Relaxed structures: P63/mmc Ho(0001) on R-3m Ba3V2O8(0001)

7 cells of Ho(0001) on 3 of Ba3V2O8(0001), with [5-4-10] along [10-10]; the film is strained by +4.7% and +4.7% in the plane and −2.9% along its normal. The learned potential PET-MAD placed the film on the substrate, for up to three pairs of terminations. DFT then relaxed up to 6 Å on each side of the interface, with the rest of the substrate held and the rest of the film rigid, and the same atoms of each slab alone.

The interface (Ba27Ho35O72V18), relaxed in r2SCAN+rVV10:
152
Lattice="0 9.9606 0 -8.6261 -4.9803 0 0 0 46.08" pbc="T T F"
Ba -5.745 -0.002 6.747
Ba -8.62 4.979 6.747
Ba -2.87 4.979 6.747
O -7.123 -2.504 7.209
O -2.897 0.064 7.196
O -7.234 2.442 7.206
O -1.483 2.442 7.206
O -4.248 2.477 7.209
O -5.773 5.044 7.196
O -0.022 5.044 7.196
O -4.359 7.423 7.206
O -1.373 7.457 7.209
V -2.875 1.658 7.797
V -5.75 6.638 7.797
V 0.001 6.638 7.797
O -5.752 -0.006 9.214
O -2.876 4.974 9.214
O -0.001 9.954 9.214
Ba -8.625 -1.654 9.287
Ba -2.874 -1.654 9.287
Ba -5.75 3.327 9.287
O -8.625 1.642 9.509
O -2.874 1.642 9.509
O -5.749 6.622 9.509
V -5.751 0 10.924
V 0 0 10.924
V -2.876 4.98 10.924
O -7.15 -0.808 11.491
O -4.352 -0.808 11.491
O -1.399 -0.808 11.491
O -5.751 1.616 11.491
O 0 1.615 11.491
O -7.227 4.173 11.491
O -4.274 4.173 11.491
O -1.476 4.173 11.491
O -2.875 6.596 11.491
Ba -5.751 -3.32 12.065
Ba -2.875 1.66 12.065
Ba 0 6.64 12.065
Ba -2.875 -1.66 13.697
Ba -5.751 3.32 13.697
Ba 0 3.32 13.697
O -7.227 -4.173 14.271
O -5.751 -1.615 14.271
O -7.15 0.808 14.271
O -4.352 0.808 14.271
O -1.399 0.808 14.271
O -2.875 3.365 14.271
O -4.274 5.788 14.271
O -1.476 5.788 14.271
O 0 8.345 14.271
V -5.751 0 14.854
V 0 0 14.854
V -2.875 4.98 14.854
O -2.875 -1.66 16.299
O -5.751 3.32 16.299
O 0 3.32 16.299
Ba -5.751 -3.32 16.429
Ba -2.875 1.66 16.429
Ba 0 6.64 16.429
O -5.751 0 16.558
O 0 0 16.558
O -2.875 4.98 16.558
V -2.875 -1.66 18.003
V -5.751 3.32 18.003
V 0 3.32 18.003
O -7.227 -2.468 18.586
O -4.274 -2.468 18.586
O -2.875 -0.045 18.586
O -7.15 2.512 18.586
O -4.352 2.512 18.586
O -1.399 2.512 18.586
O -5.751 4.936 18.586
O 0 4.936 18.586
O -1.476 7.493 18.586
Ba -5.751 0 19.161
Ba 0 0 19.161
Ba -2.875 4.98 19.161
Ba -5.751 -3.32 20.792
Ba -2.875 1.66 20.792
Ba 0 6.64 20.792
O -7.227 -0.852 21.366
O -4.274 -0.852 21.366
O -1.476 -0.852 21.366
O -5.751 1.705 21.366
O 0 1.705 21.366
O -7.15 4.128 21.366
O -4.352 4.128 21.366
O -1.399 4.128 21.366
O -2.875 6.685 21.366
V -2.875 -1.66 21.94
V -5.751 3.32 21.937
V 0.001 3.321 21.926
O -8.424 1.831 23.437
O -3.113 1.796 23.437
O -5.728 6.369 23.438
Ba -5.748 0.128 23.502
Ba -8.512 4.903 23.501
Ba -2.989 4.908 23.501
O -2.878 -1.654 23.639
O -8.618 -1.65 23.617
O -5.754 3.318 23.633
V -2.875 1.629 25.128
V -5.723 6.643 25.132
V -0.026 6.655 25.131
O -5.717 -1.742 26.037
O -1.517 0.832 26.027
Ba -0.009 3.316 26.078
O -1.388 5.877 26.054
Ba -2.874 8.297 26.142
Ba -5.753 3.316 26.189
O -4.271 0.91 26.271
O -7.269 0.954 26.254
O -8.583 3.237 26.272
O -2.953 3.18 26.275
O -7.035 5.811 26.261
O -4.404 5.806 26.271
Ho -5.82 -0.098 27.518
Ho -0.047 0.103 27.522
Ho -2.764 4.963 27.534
Ho -8.562 1.744 28.032
Ho -2.993 1.667 28.036
Ho -5.705 6.54 28.035
Ho -8.616 -1.68 29.352
Ho -2.884 -1.664 30.243
Ho -5.531 1.114 30.724
Ho -7.766 4.203 30.725
Ho -3.992 4.608 30.741
Ho -6.245 -2.488 31.089
Ho -1.907 1.654 31.076
Ho -0.518 5.77 31.073
Ho -4.944 -0.954 33.558
Ho -1.247 -0.242 33.558
Ho -7.408 1.892 33.558
Ho -3.711 2.603 33.558
Ho -0.014 3.315 33.558
Ho -6.176 5.449 33.558
Ho -2.479 6.161 33.558
Ho -6.585 -2.379 36.342
Ho -2.888 -1.668 36.342
Ho -5.352 1.178 36.342
Ho -1.655 1.889 36.342
Ho -7.817 4.024 36.342
Ho -4.12 4.735 36.342
Ho -0.423 5.447 36.342
Ho -4.935 -0.959 39.012
Ho -1.238 -0.247 39.012
Ho -7.4 1.887 39.012
Ho -3.703 2.599 39.012
Ho -0.006 3.31 39.012
Ho -6.168 5.444 39.012
Ho -2.471 6.156 39.012

The strained slab of P63/mmc Ho(0001) alone (Ho35), relaxed in r2SCAN+rVV10:
35
Lattice="0 9.9606 0 -8.6261 -4.9803 0 0 0 24" pbc="T T F"
Ho -4.942 -0.969 6.683
Ho -1.244 -0.258 6.683
Ho -7.405 1.877 6.682
Ho -3.71 2.589 6.682
Ho -0.012 3.3 6.681
Ho -6.174 5.433 6.682
Ho -2.477 6.145 6.683
Ho -6.587 -2.386 9.296
Ho -5.354 1.172 9.297
Ho -1.657 1.883 9.296
Ho -7.819 4.018 9.297
Ho -4.122 4.729 9.297
Ho -0.425 5.441 9.296
Ho -2.89 8.286 9.296
Ho -4.935 -0.961 12.011
Ho -1.238 -0.25 12.011
Ho -7.399 1.885 12.011
Ho -3.702 2.596 12.011
Ho -0.005 3.308 12.011
Ho -6.167 5.442 12.011
Ho -2.47 6.154 12.011
Ho -6.575 -2.387 14.795
Ho -5.343 1.171 14.795
Ho -1.646 1.882 14.795
Ho -7.808 4.017 14.795
Ho -4.111 4.728 14.795
Ho -0.414 5.439 14.795
Ho -2.879 8.285 14.795
Ho -8.623 -1.678 17.465
Ho -4.926 -0.966 17.465
Ho -1.229 -0.255 17.465
Ho -7.391 1.88 17.465
Ho -3.694 2.591 17.465
Ho -6.159 5.437 17.465
Ho -2.462 6.149 17.465
